Relaxed structures from a DFT study of W on Si's site in free-standing monolayer WSi2N4

They can include metastable forms and reference structures, such as a clean host or a free molecule. Learned potentials proposed many of the starting structures, and made any amorphous part.

A slab (N144Si71W37, charge +2), relaxed in r2SCAN+rVV10:
252
Lattice="17.354 0 0 -8.677 15.029 0 0 0 23" pbc="T T F"
N 1.444 0.836 8.011
N 4.336 0.836 8.007
N 7.229 0.836 8.004
N 10.124 0.836 8.004
N 13.017 0.836 8.007
N 15.909 0.836 8.012
N 0 3.338 8.011
N 2.891 3.34 8.005
N 5.783 3.34 8.004
N 8.677 3.34 8.002
N 11.57 3.34 8.004
N 14.462 3.339 8.005
N -1.446 5.843 8.007
N 1.446 5.843 8.007
N 4.338 5.844 8.004
N 7.23 5.845 8
N 10.123 5.845 8
N 13.016 5.844 8.004
N -2.893 8.348 8.004
N 0 8.348 8.006
N 2.892 8.348 8.004
N 5.784 8.35 8.002
N 8.677 8.35 8
N 11.569 8.349 8.002
N -4.34 10.855 8.004
N -1.447 10.854 8.005
N 1.446 10.854 8.005
N 4.339 10.855 8.004
N 7.231 10.856 8.004
N 10.122 10.856 8.004
N -5.787 13.361 8.007
N -2.894 13.36 8.005
N 0 13.36 8.005
N 2.894 13.36 8.006
N 5.786 13.361 8.007
N 8.677 13.36 8.006
Si 0 1.67 8.488
Si 2.893 1.671 8.479
Si 5.785 1.671 8.482
Si 8.677 1.671 8.481
Si 11.568 1.671 8.482
Si 14.46 1.671 8.48
Si -1.448 4.175 8.48
Si 1.447 4.175 8.48
Si 4.34 4.176 8.481
Si 7.231 4.176 8.48
Si 10.122 4.176 8.48
Si 13.014 4.176 8.482
Si -2.894 6.68 8.482
Si 0 6.68 8.483
Si 2.893 6.68 8.482
Si 5.786 6.68 8.48
Si 8.677 6.68 8.479
Si 11.568 6.68 8.48
Si -4.34 9.184 8.481
Si -1.447 9.185 8.483
Si 1.446 9.185 8.483
Si 4.339 9.184 8.481
Si 7.231 9.183 8.48
Si 10.122 9.183 8.48
Si -5.785 11.688 8.482
Si -2.893 11.689 8.483
Si 0 11.689 8.483
Si 2.892 11.689 8.483
Si 5.785 11.688 8.482
Si 8.677 11.688 8.482
Si -7.232 14.193 8.48
Si -4.338 14.194 8.483
Si -1.446 14.195 8.483
Si 1.446 14.195 8.483
Si 4.338 14.194 8.484
Si 7.231 14.193 8.48
N -0.001 1.67 10.239
N 2.889 1.675 10.227
N 5.782 1.672 10.224
N 8.677 1.671 10.222
N 11.571 1.672 10.225
N 14.464 1.675 10.228
N -1.449 4.169 10.227
N 1.448 4.169 10.227
N 4.336 4.174 10.226
N 7.23 4.176 10.221
N 10.124 4.176 10.221
N 13.017 4.173 10.226
N -2.893 6.677 10.225
N 0 6.676 10.226
N 2.892 6.677 10.224
N 5.785 6.679 10.221
N 8.677 6.68 10.22
N 11.569 6.678 10.221
N -4.34 9.184 10.221
N -1.447 9.183 10.224
N 1.446 9.183 10.224
N 4.339 9.184 10.222
N 7.231 9.185 10.221
N 10.122 9.185 10.221
N -5.787 11.691 10.224
N -2.894 11.69 10.223
N 0 11.689 10.223
N 2.893 11.69 10.224
N 5.786 11.691 10.225
N 8.677 11.692 10.226
N -7.237 14.195 10.227
N -4.342 14.196 10.226
N -1.448 14.195 10.224
N 1.447 14.195 10.224
N 4.341 14.196 10.227
N 7.236 14.195 10.228
W 2.893 0 11.474
W 5.786 0.001 11.474
W 8.677 0.001 11.472
W 11.567 0 11.474
W 14.46 0 11.475
W 1.458 2.512 11.478
W 4.344 2.507 11.477
W 7.233 2.507 11.471
W 10.121 2.507 11.471
W 13.009 2.506 11.478
W 15.895 2.512 11.478
W -0.001 5.011 11.474
W 2.896 5.014 11.477
W 5.787 5.011 11.472
W 8.677 5.011 11.47
W 11.567 5.011 11.472
W 14.457 5.014 11.478
W -1.448 7.516 11.474
W 1.447 7.516 11.474
W 4.341 7.516 11.471
W 7.232 7.514 11.47
W 10.122 7.514 11.47
W 13.012 7.516 11.471
W -2.893 10.019 11.472
W 0 10.02 11.473
W 2.892 10.019 11.472
W 5.785 10.017 11.471
W 8.677 10.017 11.472
W 11.568 10.017 11.47
W -4.338 12.523 11.474
W -1.446 12.524 11.472
W 1.446 12.524 11.473
W 4.337 12.523 11.474
W 7.229 12.519 11.478
W 10.124 12.519 11.477
W 8.677 15.015 11.479
N 2.891 1.664 12.732
N 5.79 1.671 12.724
N 8.677 1.672 12.721
N 11.563 1.671 12.724
N 14.462 1.664 12.733
N -1.441 4.176 12.732
N 1.44 4.177 12.732
N 4.341 4.177 12.728
N 7.232 4.176 12.722
N 10.122 4.176 12.722
N 13.012 4.176 12.728
N -2.897 6.684 12.724
N 0 6.678 12.727
N 2.896 6.684 12.724
N 5.786 6.68 12.722
N 8.677 6.68 12.721
N 11.567 6.68 12.722
N -4.34 9.184 12.721
N -1.447 9.184 12.723
N 1.447 9.184 12.723
N 4.34 9.184 12.721
N 7.231 9.183 12.722
N 10.122 9.183 12.722
N -5.783 11.684 12.724
N -2.893 11.689 12.723
N 0 11.689 12.722
N 2.892 11.689 12.723
N 5.782 11.684 12.724
N 8.677 11.686 12.728
N -7.227 14.198 12.732
N -4.34 14.195 12.727
N -1.446 14.195 12.723
N 1.445 14.195 12.723
N 4.34 14.195 12.728
N 7.226 14.198 12.733
N -0.001 1.67 12.775
Si 2.997 1.689 14.446
Si 14.356 1.688 14.448
Si -1.516 4.256 14.446
Si 1.515 4.257 14.446
Si -7.195 14.094 14.446
Si 7.193 14.095 14.447
Si 5.82 1.673 14.458
Si 8.677 1.672 14.457
Si 11.533 1.673 14.459
Si 4.368 4.192 14.462
Si 7.239 4.18 14.458
Si 10.114 4.18 14.458
Si 12.985 4.192 14.462
Si -2.913 6.709 14.458
Si 0 6.707 14.459
Si 2.912 6.709 14.458
Si 5.793 6.684 14.458
Si 8.677 6.68 14.458
Si 11.56 6.684 14.458
Si -4.341 9.184 14.457
Si -1.447 9.193 14.459
Si 1.447 9.193 14.459
Si 4.34 9.184 14.457
Si 7.231 9.174 14.458
Si 10.122 9.174 14.458
Si -5.77 11.657 14.458
Si -2.886 11.684 14.459
Si 0 11.689 14.459
Si 2.885 11.684 14.46
Si 5.769 11.657 14.459
Si 8.677 11.656 14.462
Si -4.315 14.18 14.459
Si -1.439 14.191 14.459
Si 1.438 14.191 14.46
Si 4.314 14.18 14.461
W -0.001 1.67 14.617
N 7.243 0.831 14.947
N 10.11 0.831 14.948
N 5.795 3.341 14.948
N 8.677 3.34 14.944
N 11.559 3.34 14.948
N 7.233 5.846 14.945
N 10.121 5.846 14.945
N 4.344 5.853 14.948
N 13.009 5.853 14.948
N 5.784 8.35 14.944
N 8.677 8.347 14.945
N 11.569 8.35 14.944
N -2.896 8.362 14.947
N -0.001 8.362 14.948
N 2.895 8.362 14.947
N -4.329 10.846 14.947
N 4.328 10.846 14.948
N 7.226 10.846 14.948
N 10.127 10.845 14.948
N -1.444 10.856 14.946
N 1.443 10.856 14.946
N -2.882 13.353 14.947
N -0.001 13.356 14.946
N 2.881 13.353 14.948
N 1.576 0.76 14.997
N 4.382 0.827 14.956
N 12.971 0.827 14.957
N 15.776 0.76 15
N 2.904 3.347 14.954
N 14.449 3.346 14.955
N 0 3.49 14.997
N -1.462 5.886 14.955
N 1.461 5.887 14.956
N -5.757 13.325 14.955
N 5.755 13.325 14.957
N 8.677 13.347 14.953

A slab (N144Si71W37, net moment 2 μB), relaxed in r2SCAN+rVV10:
252
Lattice="17.354 0 0 -8.677 15.029 0 0 0 23" pbc="T T F"
N 8.677 3.34 7.948
N 7.23 5.845 7.945
N 10.123 5.845 7.945
N 5.784 8.35 7.948
N 11.569 8.35 7.948
N 8.677 8.35 7.945
N 1.447 0.835 7.959
N 4.337 0.835 7.957
N 7.229 0.835 7.952
N 10.124 0.835 7.952
N 13.016 0.835 7.957
N 15.906 0.835 7.959
N 0 3.341 7.959
N 2.89 3.339 7.96
N 5.782 3.34 7.953
N 11.571 3.34 7.953
N 14.463 3.339 7.96
N -1.446 5.844 7.957
N 1.445 5.844 7.957
N 4.337 5.843 7.953
N 13.017 5.843 7.953
N -2.892 8.349 7.952
N 0 8.348 7.956
N 2.891 8.349 7.952
N -4.339 10.855 7.952
N -1.447 10.854 7.953
N 1.446 10.854 7.953
N 4.339 10.855 7.952
N 7.231 10.857 7.953
N 10.122 10.857 7.953
N -5.785 13.36 7.957
N -2.894 13.36 7.956
N 0 13.36 7.953
N 2.893 13.36 7.956
N 5.785 13.36 7.957
N 8.677 13.361 7.96
Si 0 1.67 8.448
Si 5.784 1.67 8.448
Si 8.677 1.67 8.442
Si 11.569 1.67 8.448
Si 7.23 4.175 8.441
Si 10.123 4.175 8.441
Si -2.892 6.679 8.448
Si 2.892 6.679 8.448
Si 5.784 6.679 8.441
Si 8.677 6.68 8.438
Si 11.569 6.679 8.441
Si -4.339 9.185 8.442
Si -1.447 9.184 8.447
Si 1.446 9.184 8.447
Si 4.338 9.185 8.442
Si 7.231 9.185 8.441
Si 10.122 9.185 8.441
Si -5.785 11.69 8.447
Si -2.893 11.69 8.447
Si 0 11.689 8.447
Si 2.892 11.69 8.447
Si 5.785 11.69 8.447
Si 8.677 11.69 8.45
Si -1.447 14.194 8.447
Si 1.446 14.194 8.447
Si 2.893 1.669 8.452
Si 14.461 1.669 8.452
Si -1.446 4.176 8.452
Si 1.445 4.176 8.452
Si 4.337 4.175 8.45
Si 13.016 4.175 8.45
Si 0 6.679 8.452
Si -7.23 14.194 8.452
Si -4.339 14.195 8.452
Si 4.339 14.195 8.452
Si 7.23 14.194 8.452
N 0 1.67 10.179
N 2.896 1.669 10.188
N 5.783 1.67 10.181
N 8.677 1.67 10.176
N 11.57 1.67 10.181
N 14.458 1.669 10.188
N -1.448 4.179 10.188
N 1.447 4.179 10.188
N 4.335 4.173 10.185
N 7.23 4.176 10.174
N 10.124 4.176 10.174
N 13.018 4.173 10.185
N -2.892 6.678 10.181
N 0 6.677 10.187
N 2.891 6.678 10.181
N 5.785 6.679 10.174
N 8.677 6.68 10.172
N 11.568 6.679 10.174
N -4.339 9.185 10.176
N -1.446 9.184 10.18
N 1.445 9.184 10.18
N 4.338 9.185 10.176
N 7.232 9.185 10.174
N 10.122 9.185 10.174
N -5.786 11.691 10.181
N -2.893 11.69 10.18
N 0 11.689 10.18
N 2.892 11.69 10.18
N 5.785 11.691 10.181
N 8.677 11.692 10.185
N -7.229 14.191 10.188
N -4.341 14.196 10.187
N -1.447 14.194 10.18
N 1.447 14.194 10.18
N 4.34 14.196 10.187
N 7.228 14.191 10.188
W 2.892 0 11.445
W 5.785 0 11.433
W 8.677 0.001 11.429
W 11.568 0.001 11.433
W 14.461 0 11.445
W 1.46 2.513 11.43
W 4.341 2.505 11.44
W 7.232 2.507 11.425
W 10.121 2.507 11.425
W 13.012 2.505 11.44
W 15.894 2.513 11.43
W -2.894 5.013 11.44
W 0 5.01 11.445
W 2.893 5.013 11.44
W 5.785 5.01 11.428
W 8.677 5.011 11.423
W 11.568 5.01 11.428
W -1.447 7.516 11.433
W 1.447 7.516 11.433
W 4.341 7.515 11.425
W 7.232 7.514 11.423
W 10.122 7.514 11.423
W 13.013 7.515 11.425
W -2.893 10.019 11.429
W 0 10.02 11.431
W 2.892 10.019 11.429
W 5.785 10.017 11.425
W 8.677 10.018 11.428
W 11.568 10.017 11.425
W -7.229 12.522 11.439
W -4.339 12.523 11.433
W -1.446 12.524 11.431
W 1.446 12.524 11.431
W 4.338 12.523 11.433
W 7.229 12.522 11.439
W 8.677 15.013 11.43
N 0 1.67 12.612
N 2.896 1.668 12.705
N 5.795 1.673 12.68
N 8.677 1.673 12.675
N 11.558 1.673 12.68
N 14.457 1.668 12.705
N -1.447 4.18 12.705
N 1.446 4.18 12.705
N 4.343 4.178 12.685
N 7.233 4.177 12.675
N 10.12 4.177 12.675
N 13.01 4.178 12.685
N -2.901 6.688 12.68
N 0 6.684 12.688
N 2.9 6.688 12.68
N 5.788 6.681 12.675
N 8.677 6.68 12.674
N 11.566 6.681 12.675
N -4.342 9.183 12.675
N -1.448 9.186 12.682
N 1.447 9.186 12.682
N 4.341 9.183 12.675
N 7.231 9.181 12.675
N 10.122 9.181 12.675
N -5.782 11.679 12.68
N -2.892 11.687 12.682
N 0 11.689 12.682
N 2.891 11.687 12.682
N 5.781 11.679 12.679
N 8.677 11.684 12.685
N -7.227 14.191 12.705
N -4.335 14.192 12.688
N -1.445 14.195 12.682
N 1.444 14.195 12.682
N 4.334 14.192 12.688
N 7.227 14.191 12.705
Si 5.813 1.671 14.413
Si 8.677 1.672 14.41
Si 11.54 1.671 14.413
Si 4.347 4.18 14.42
Si 7.234 4.179 14.41
Si 10.119 4.179 14.41
Si 13.006 4.18 14.42
Si -2.908 6.704 14.413
Si 0 6.701 14.426
Si 2.907 6.704 14.413
Si 5.789 6.681 14.41
Si 8.677 6.68 14.408
Si 11.564 6.681 14.41
Si -4.341 9.184 14.41
Si -1.448 9.191 14.417
Si 1.447 9.191 14.417
Si 4.34 9.184 14.41
Si 7.232 9.179 14.41
Si 10.122 9.179 14.41
Si -5.772 11.664 14.413
Si -2.888 11.685 14.417
Si 0 11.689 14.416
Si 2.887 11.685 14.417
Si 5.771 11.664 14.413
Si 8.677 11.679 14.42
Si -4.321 14.184 14.426
Si -1.44 14.192 14.417
Si 1.44 14.192 14.417
Si 4.32 14.184 14.426
W -0.001 1.671 14.471
Si 2.951 1.659 14.455
Si 14.402 1.659 14.455
Si -1.467 4.232 14.455
Si 1.466 4.232 14.455
Si -7.192 14.148 14.455
Si 7.191 14.148 14.455
N 4.4 0.825 14.916
N 7.246 0.833 14.908
N 10.107 0.833 14.908
N 12.953 0.825 14.916
N 2.905 3.348 14.926
N 5.795 3.342 14.906
N 8.677 3.342 14.902
N 11.559 3.342 14.906
N 14.448 3.348 14.926
N 7.233 5.847 14.903
N 10.12 5.846 14.903
N -1.469 5.903 14.916
N 1.468 5.903 14.916
N 4.346 5.853 14.906
N 13.008 5.853 14.906
N 5.786 8.349 14.902
N 8.677 8.346 14.903
N 11.567 8.349 14.902
N -2.899 8.365 14.908
N 0 8.367 14.912
N 2.898 8.365 14.908
N -4.329 10.842 14.908
N 4.328 10.842 14.908
N 7.227 10.844 14.906
N 10.126 10.844 14.906
N -1.444 10.856 14.91
N 1.443 10.856 14.91
N -5.746 13.311 14.916
N 5.745 13.311 14.916
N 8.677 13.344 14.926
N -2.877 13.351 14.912
N 0 13.356 14.91
N 2.877 13.351 14.912
N 1.64 0.723 15.055
N 15.713 0.723 15.053
N 0 3.565 15.054

A slab (N144Si71W37, charge +1, net moment 1 μB), relaxed in r2SCAN+rVV10:
252
Lattice="17.354 0 0 -8.677 15.029 0 0 0 23" pbc="T T F"
N 7.23 5.845 7.948
N 10.123 5.844 7.948
N 11.569 8.35 7.949
N 5.785 8.35 7.95
N 8.677 8.35 7.948
N 1.446 0.837 7.964
N 4.337 0.836 7.958
N 7.23 0.836 7.954
N 10.125 0.836 7.955
N 13.018 0.836 7.961
N 15.909 0.837 7.966
N 0 3.34 7.962
N 2.892 3.34 7.958
N 5.784 3.34 7.954
N 8.677 3.34 7.95
N 11.571 3.34 7.955
N 14.462 3.339 7.96
N -1.446 5.844 7.955
N 1.446 5.844 7.955
N 4.338 5.844 7.953
N 13.016 5.843 7.953
N -2.892 8.349 7.951
N 0 8.349 7.953
N 2.892 8.35 7.952
N -4.34 10.856 7.952
N -1.446 10.855 7.953
N 1.447 10.856 7.954
N 4.34 10.857 7.954
N 7.231 10.857 7.954
N 10.122 10.857 7.954
N -5.787 13.362 7.959
N -2.894 13.361 7.955
N 0.001 13.361 7.954
N 2.895 13.361 7.958
N 5.787 13.362 7.962
N 8.677 13.362 7.961
Si 0.001 1.672 8.449
Si 2.894 1.671 8.443
Si 5.785 1.671 8.441
Si 8.677 1.671 8.438
Si 11.569 1.671 8.443
Si 14.461 1.671 8.446
Si -1.447 4.176 8.441
Si 1.447 4.176 8.44
Si 4.34 4.175 8.44
Si 7.231 4.176 8.436
Si 10.123 4.175 8.436
Si 13.015 4.175 8.441
Si -2.893 6.68 8.437
Si 0 6.681 8.439
Si 2.893 6.681 8.438
Si 5.785 6.68 8.435
Si 8.677 6.68 8.434
Si 11.568 6.68 8.435
Si -4.339 9.185 8.435
Si -1.446 9.185 8.438
Si 1.447 9.185 8.438
Si 4.339 9.185 8.436
Si 7.231 9.185 8.436
Si 10.122 9.184 8.435
Si -5.785 11.69 8.439
Si -2.893 11.69 8.439
Si 0 11.69 8.44
Si 2.893 11.691 8.441
Si 5.785 11.69 8.442
Si 8.677 11.69 8.441
Si -7.231 14.195 8.444
Si -4.338 14.195 8.443
Si -1.446 14.195 8.44
Si 1.447 14.195 8.441
Si 4.339 14.195 8.446
Si 7.231 14.196 8.447
N 0.001 1.672 10.191
N 2.895 1.671 10.185
N 5.784 1.671 10.179
N 8.678 1.671 10.175
N 11.572 1.671 10.181
N 14.462 1.671 10.188
N -1.449 4.174 10.181
N 1.449 4.176 10.181
N 4.338 4.174 10.18
N 7.23 4.176 10.173
N 10.124 4.175 10.174
N 13.016 4.172 10.18
N -2.894 6.679 10.175
N 0 6.678 10.178
N 2.893 6.68 10.176
N 5.786 6.679 10.173
N 8.677 6.68 10.171
N 11.568 6.678 10.172
N -4.34 9.185 10.172
N -1.446 9.184 10.175
N 1.446 9.185 10.176
N 4.339 9.186 10.174
N 7.232 9.185 10.173
N 10.121 9.185 10.172
N -5.787 11.691 10.177
N -2.893 11.691 10.176
N 0 11.69 10.177
N 2.894 11.691 10.178
N 5.787 11.692 10.18
N 8.676 11.693 10.181
N -7.235 14.197 10.186
N -4.341 14.196 10.182
N -1.447 14.195 10.177
N 1.448 14.195 10.179
N 4.342 14.197 10.185
N 7.235 14.198 10.189
W 2.895 0 11.435
W 5.786 0 11.429
W 8.677 0.001 11.427
W 11.568 0.001 11.431
W 14.461 0.001 11.44
W 1.462 2.513 11.431
W 4.344 2.506 11.435
W 7.233 2.507 11.424
W 10.122 2.507 11.425
W 13.012 2.505 11.437
W 15.896 2.511 11.434
W 0 5.013 11.429
W 2.897 5.015 11.43
W 5.787 5.011 11.425
W 8.677 5.011 11.423
W 11.567 5.011 11.425
W 14.457 5.015 11.429
W -1.448 7.517 11.426
W 1.447 7.517 11.426
W 4.341 7.516 11.422
W 7.232 7.514 11.422
W 10.122 7.514 11.422
W 13.012 7.516 11.421
W -2.893 10.019 11.424
W 0 10.02 11.426
W 2.893 10.02 11.425
W 5.786 10.018 11.424
W 8.677 10.018 11.425
W 11.568 10.017 11.422
W -7.23 12.52 11.432
W -4.338 12.523 11.428
W -1.446 12.524 11.427
W 1.446 12.524 11.428
W 4.338 12.524 11.43
W 7.23 12.523 11.436
W 8.677 15.022 11.439
N 0.01 1.693 12.682
N 2.896 1.666 12.699
N 5.793 1.672 12.678
N 8.677 1.672 12.675
N 11.561 1.672 12.679
N 14.461 1.665 12.705
N -1.448 4.183 12.681
N 1.447 4.182 12.686
N 4.342 4.178 12.682
N 7.233 4.177 12.675
N 10.121 4.177 12.675
N 13.011 4.178 12.681
N -2.899 6.687 12.675
N -0.001 6.681 12.679
N 2.898 6.687 12.676
N 5.787 6.681 12.674
N 8.677 6.68 12.673
N 11.566 6.681 12.673
N -4.341 9.183 12.672
N -1.448 9.185 12.676
N 1.447 9.185 12.677
N 4.34 9.184 12.673
N 7.231 9.182 12.674
N 10.122 9.182 12.673
N -5.783 11.681 12.675
N -2.893 11.688 12.677
N 0 11.689 12.677
N 2.892 11.688 12.678
N 5.783 11.682 12.678
N 8.677 11.685 12.681
N -7.225 14.192 12.687
N -4.337 14.193 12.683
N -1.445 14.194 12.678
N 1.444 14.194 12.679
N 4.336 14.193 12.686
N 7.226 14.197 12.698
Si 2.969 1.667 14.433
Si 5.815 1.67 14.412
Si 8.677 1.671 14.41
Si 11.538 1.67 14.413
Si 14.387 1.663 14.441
Si 1.498 4.248 14.411
Si 4.357 4.184 14.416
Si 7.236 4.178 14.41
Si 10.116 4.179 14.41
Si 12.995 4.183 14.416
Si -1.506 4.251 14.403
Si -2.913 6.708 14.408
Si -0.001 6.704 14.413
Si 2.91 6.707 14.41
Si 5.791 6.682 14.409
Si 8.676 6.679 14.408
Si 11.561 6.682 14.408
Si -4.341 9.183 14.407
Si -1.448 9.192 14.411
Si 1.447 9.192 14.412
Si 4.34 9.183 14.408
Si 7.231 9.177 14.409
Si 10.121 9.177 14.408
Si -5.771 11.659 14.409
Si -2.887 11.684 14.412
Si -0.001 11.689 14.413
Si 2.885 11.684 14.414
Si 5.77 11.661 14.412
Si 8.676 11.669 14.415
Si -7.189 14.116 14.413
Si 7.187 14.128 14.428
Si -4.317 14.18 14.417
Si -1.439 14.19 14.414
Si 1.438 14.191 14.415
Si 4.315 14.18 14.421
W 0 1.669 14.55
N 4.39 0.823 14.913
N 7.244 0.831 14.904
N 10.109 0.831 14.904
N 12.962 0.823 14.916
N 2.9 3.344 14.915
N 5.794 3.34 14.903
N 8.676 3.34 14.9
N 11.559 3.34 14.903
N 14.451 3.345 14.913
N -0.007 3.519 14.934
N 7.232 5.846 14.899
N 10.12 5.846 14.899
N -1.467 5.893 14.906
N 1.463 5.893 14.908
N 4.344 5.851 14.902
N 13.008 5.851 14.901
N 5.785 8.349 14.898
N 8.676 8.346 14.899
N 11.568 8.349 14.897
N -2.897 8.363 14.902
N -0.001 8.363 14.903
N 2.896 8.363 14.903
N -4.329 10.843 14.902
N 4.328 10.843 14.903
N 7.227 10.845 14.902
N 10.125 10.845 14.901
N -1.444 10.855 14.903
N 1.442 10.855 14.903
N -5.751 13.316 14.909
N 2.877 13.35 14.907
N 5.749 13.317 14.913
N 8.676 13.348 14.908
N -2.879 13.35 14.905
N -0.001 13.355 14.904
N 1.605 0.729 15.004
N 15.744 0.735 15.052

A slab (N144Si71W37, charge +2), relaxed in HSE06:
252
Lattice="17.3367 0 0 -8.6683 15.014 0 0 0 23" pbc="T T F"
N 1.443 0.835 8.026
N 4.332 0.835 8.02
N 7.222 0.835 8.016
N 10.114 0.835 8.016
N 13.004 0.835 8.02
N 15.894 0.835 8.026
N 0 3.334 8.026
N 2.889 3.336 8.019
N 5.778 3.337 8.016
N 8.668 3.337 8.013
N 11.559 3.337 8.016
N 14.448 3.336 8.019
N -1.445 5.837 8.02
N 1.444 5.837 8.02
N 4.334 5.838 8.016
N 7.223 5.839 8.012
N 10.113 5.839 8.012
N 13.003 5.838 8.016
N -2.89 8.34 8.016
N 0 8.34 8.017
N 2.889 8.34 8.016
N 5.779 8.341 8.013
N 8.668 8.341 8.012
N 11.557 8.341 8.013
N -4.335 10.844 8.016
N -1.445 10.843 8.016
N 1.445 10.843 8.016
N 4.335 10.844 8.016
N 7.224 10.844 8.016
N 10.112 10.844 8.016
N -5.781 13.347 8.02
N -2.891 13.347 8.017
N 0 13.346 8.016
N 2.891 13.347 8.017
N 5.78 13.347 8.02
N 8.668 13.347 8.019
Si 0 1.668 8.503
Si 2.891 1.669 8.493
Si 5.78 1.669 8.494
Si 8.668 1.669 8.493
Si 11.556 1.669 8.494
Si 14.446 1.669 8.493
Si -1.446 4.171 8.493
Si 1.446 4.171 8.493
Si 4.336 4.172 8.494
Si 7.224 4.172 8.492
Si 10.112 4.172 8.492
Si 13 4.172 8.494
Si -2.891 6.674 8.494
Si 0 6.674 8.495
Si 2.891 6.674 8.494
Si 5.78 6.673 8.492
Si 8.668 6.673 8.491
Si 11.556 6.673 8.492
Si -4.335 9.175 8.493
Si -1.445 9.176 8.495
Si 1.445 9.176 8.495
Si 4.335 9.175 8.493
Si 7.224 9.174 8.492
Si 10.112 9.174 8.492
Si -5.779 11.676 8.494
Si -2.89 11.677 8.495
Si 0 11.678 8.495
Si 2.889 11.677 8.495
Si 5.779 11.676 8.494
Si 8.668 11.675 8.494
Si -7.224 14.178 8.493
Si -4.334 14.179 8.495
Si -1.445 14.18 8.495
Si 1.444 14.18 8.495
Si 4.333 14.179 8.495
Si 7.224 14.178 8.493
N 2.887 1.673 10.24
N 5.777 1.67 10.237
N 8.668 1.669 10.233
N 11.559 1.67 10.237
N 14.45 1.673 10.24
N -1.448 4.166 10.24
N 1.448 4.166 10.24
N 4.332 4.17 10.238
N 7.223 4.172 10.233
N 10.113 4.172 10.233
N 13.004 4.17 10.238
N -2.89 6.671 10.237
N 0 6.67 10.238
N 2.89 6.671 10.237
N 5.779 6.672 10.233
N 8.668 6.673 10.232
N 11.557 6.672 10.233
N -4.335 9.175 10.233
N -1.445 9.174 10.235
N 1.445 9.174 10.235
N 4.335 9.175 10.233
N 7.224 9.175 10.233
N 10.112 9.175 10.233
N -5.781 11.678 10.237
N -2.891 11.678 10.235
N 0 11.678 10.235
N 2.89 11.678 10.235
N 5.781 11.678 10.237
N 8.668 11.68 10.238
N -7.229 14.18 10.24
N -4.337 14.182 10.238
N -1.446 14.181 10.235
N 1.446 14.181 10.235
N 4.337 14.182 10.238
N 7.229 14.18 10.24
N 0 1.668 10.252
W 2.891 -0.001 11.478
W 5.781 0 11.477
W 8.668 0 11.475
W 11.556 0 11.477
W 14.445 -0.001 11.478
W 1.457 2.51 11.483
W 4.34 2.504 11.481
W 7.226 2.504 11.474
W 10.111 2.504 11.474
W 12.996 2.504 11.481
W 15.879 2.51 11.483
W -2.894 5.009 11.481
W 0 5.007 11.478
W 2.894 5.009 11.481
W 5.781 5.006 11.476
W 8.668 5.006 11.474
W 11.555 5.006 11.476
W -1.446 7.509 11.477
W 1.446 7.509 11.477
W 4.337 7.508 11.474
W 7.224 7.506 11.474
W 10.112 7.506 11.474
W 13 7.508 11.474
W -2.89 10.009 11.475
W 0 10.01 11.476
W 2.89 10.009 11.476
W 5.779 10.007 11.474
W 8.668 10.007 11.476
W 11.557 10.006 11.474
W -7.222 12.506 11.481
W -4.333 12.51 11.477
W -1.445 12.512 11.476
W 1.444 12.512 11.476
W 4.333 12.51 11.477
W 7.222 12.506 11.481
W 8.668 15 11.483
N 2.889 1.662 12.727
N 5.785 1.669 12.72
N 8.668 1.67 12.717
N 11.551 1.669 12.72
N 14.448 1.662 12.727
N -1.44 4.173 12.727
N 1.439 4.173 12.727
N 4.337 4.172 12.723
N 7.225 4.172 12.717
N 10.112 4.172 12.717
N 12.999 4.172 12.723
N -2.894 6.678 12.72
N 0 6.672 12.722
N 2.893 6.678 12.72
N 5.78 6.673 12.717
N 8.668 6.673 12.717
N 11.556 6.673 12.717
N -4.336 9.174 12.717
N -1.446 9.176 12.719
N 1.445 9.175 12.719
N 4.335 9.174 12.717
N 7.224 9.174 12.717
N 10.112 9.174 12.717
N -5.777 11.672 12.72
N -2.89 11.677 12.719
N 0 11.678 12.718
N 2.889 11.677 12.719
N 5.777 11.672 12.72
N 8.668 11.674 12.723
N -7.219 14.183 12.727
N -4.335 14.18 12.722
N -1.444 14.18 12.719
N 1.444 14.18 12.719
N 4.335 14.18 12.722
N 7.219 14.183 12.727
N 0 1.668 12.772
Si 2.997 1.688 14.439
Si 14.339 1.688 14.439
Si -1.515 4.254 14.439
Si 1.515 4.254 14.439
Si -7.187 14.077 14.439
Si 7.187 14.077 14.439
Si 5.815 1.671 14.453
Si 8.668 1.67 14.452
Si 11.521 1.671 14.453
Si 4.365 4.188 14.456
Si 7.232 4.176 14.453
Si 10.104 4.176 14.453
Si 12.972 4.188 14.456
Si -2.91 6.703 14.453
Si 0 6.702 14.454
Si 2.91 6.703 14.453
Si 5.788 6.678 14.453
Si 8.668 6.673 14.453
Si 11.548 6.678 14.453
Si -4.336 9.174 14.452
Si -1.446 9.184 14.455
Si 1.445 9.184 14.455
Si 4.336 9.174 14.452
Si 7.224 9.165 14.453
Si 10.113 9.165 14.453
Si -5.763 11.645 14.453
Si 5.763 11.645 14.453
Si 8.668 11.642 14.456
Si -2.882 11.672 14.455
Si 0 11.678 14.454
Si 2.882 11.672 14.455
Si -4.309 14.166 14.454
Si -1.437 14.176 14.455
Si 1.436 14.176 14.455
Si 4.309 14.166 14.454
W 0 1.668 14.611
N 7.236 0.83 14.944
N 10.1 0.83 14.944
N 2.901 3.343 14.947
N 5.789 3.337 14.943
N 8.668 3.336 14.94
N 11.547 3.337 14.943
N 14.435 3.343 14.947
N 4.34 5.847 14.943
N 7.226 5.84 14.94
N 10.111 5.84 14.94
N 12.996 5.847 14.943
N 5.779 8.341 14.94
N 8.668 8.339 14.94
N 11.558 8.341 14.94
N -2.892 8.354 14.944
N 0 8.354 14.943
N 2.892 8.354 14.944
N -4.324 10.835 14.943
N -1.442 10.845 14.942
N 1.442 10.845 14.942
N 4.324 10.835 14.944
N 7.219 10.834 14.943
N 10.117 10.834 14.943
N -2.878 13.339 14.943
N 0 13.342 14.942
N 2.878 13.339 14.943
N 8.668 13.332 14.947
N 1.568 0.763 14.988
N 4.378 0.826 14.95
N 12.959 0.826 14.95
N 15.768 0.763 14.988
N 0 3.48 14.988
N -1.46 5.881 14.95
N 1.459 5.881 14.95
N -5.75 13.312 14.95
N 5.75 13.312 14.95
